Computed properties of Sr2YO3F (P4/nmm)

Sr2YO3F was derived from Sr2ScO3F (P4/nmm; itself a constructed crystal) by replacing Sc by Y.

HSE06: hybrid DFT (VASP), gave the structure
r2SCAN: meta-GGA DFT (VASP), relaxed for itself
SevenNet-0+D3(BJ): machine-learned potential, relaxed for itself
CAM-B3LYP: hybrid DFT (VASP), at the HSE06 geometry

Computing times, on virtual CPUs of a shared Intel Xeon server
Method | k-points | One run
HSE06 (VASP) | 3×3×1 | 9.1 min on 4 CPUs
r2SCAN (VASP) | 7×7×2 | 4.6 min on 4 CPUs
CAM-B3LYP (VASP) | 4×4×1 | 7.8 min on 12 CPUs
SevenNet-0+D3(BJ) | n/a | under 1 s on 1 CPU
One run is the wall time to compute the 14-atom cell from scratch, at fixed geometry with those k-points, plus any analysis of its bands, orbitals and charges, which differs between methods. Semilocal runs correct the energies, forces and stresses of HSE06 (VASP) for a coarse k-mesh, and a single run's time leaves them out.

A machine-learned potential finds that this structure, once disturbed, distorts and gains at least 28 meV per atom. CAM-B3LYP is a long-range-corrected hybrid that was made for molecules, and leaves out a solid's screening. CAM-B3LYP typically makes a semiconductor's gap 2.5 eV too wide. The HSE06 k-mesh is coarse, which can put its gap about 0.1 eV off.

The crystal is tetragonal (P4/nmm). Its primitive cell in POSCAR format:
Sr2YO3F
1.0
4.2984 0 0
0 4.2984 0
0 0 12.9557
O F Y Sr
6 2 2 4
Direct
0.5 0 0.9228
0 0.5 0.0772
0 0 0.2693
0.5 0.5 0.7307
0.5 0.5 0.2693
0 0 0.7307
0.5 0 0.5635
0 0.5 0.4365
0.5 0 0.7562
0 0.5 0.2438
0.5 0 0.1013
0 0.5 0.8987
0.5 0 0.3778
0 0.5 0.6222

Y has 1 F at 2.50 and 5 O at 2.16 to 2.17 Å.

Property | Method and value
Band gap (eV) | HSE06 gives 4.61, r2SCAN gives 3.66, CAM-B3LYP gives 7.64
Formation energy (eV/atom) | HSE06 gives −3.307, r2SCAN gives −3.479, SevenNet-0+D3(BJ) gives −3.270
Volume per atom (Å³) | HSE06 gives 17.10, r2SCAN gives 17.13, SevenNet-0+D3(BJ) gives 17.26
Harmonic-mean electron mass (m_e) | r2SCAN gives 0.447
Harmonic-mean hole mass (m_e) | r2SCAN gives 1.16

In HSE06 the conduction edge is mainly Sr s and O s.

At 0 K, SevenNet-0+D3(BJ) finds it unstable, with imaginary vibration at the zone centre (down to 116i cm⁻¹).